Relaxed structures from a DFT study of gaseous CF2BrI; name: bromodifluoroiodomethane

They can include metastable forms and fragments. An ion may have rearranged or come apart. Learned potentials proposed many of the starting structures.

The neutral form of CF2BrI (1 Br, 1 C, 2 F and 1 I atoms, singlet), relaxed in ωB97X-D3(BJ):
5
pbc="F F F"
C 0.06 -0.064 -0.113
F 0.381 -1.36 -0.184
F 0.093 0.429 -1.355
Br 1.368 0.851 0.963
I -1.902 0.144 0.688

The cation of CF2BrI (1 Br, 1 C, 2 F and 1 I atoms, charge +1, doublet), relaxed in ωB97X-D3(BJ):
5
pbc="F F F"
C 0.016 0.046 -0.276
F 1.037 0.6 -0.862
F -0.99 -0.087 -1.091
Br 0.463 -1.588 0.655
I -0.526 1.029 1.574

The anion of CF2BrI (1 Br, 1 C, 2 F and 1 I atoms, charge -1, doublet), relaxed in ωB97X-D3(BJ):
5
pbc="F F F"
C 0.147 -0.044 -0.102
F 0.522 -1.334 -0.159
F 0.227 0.419 -1.363
Br 1.569 0.931 0.972
I -2.465 0.028 0.653
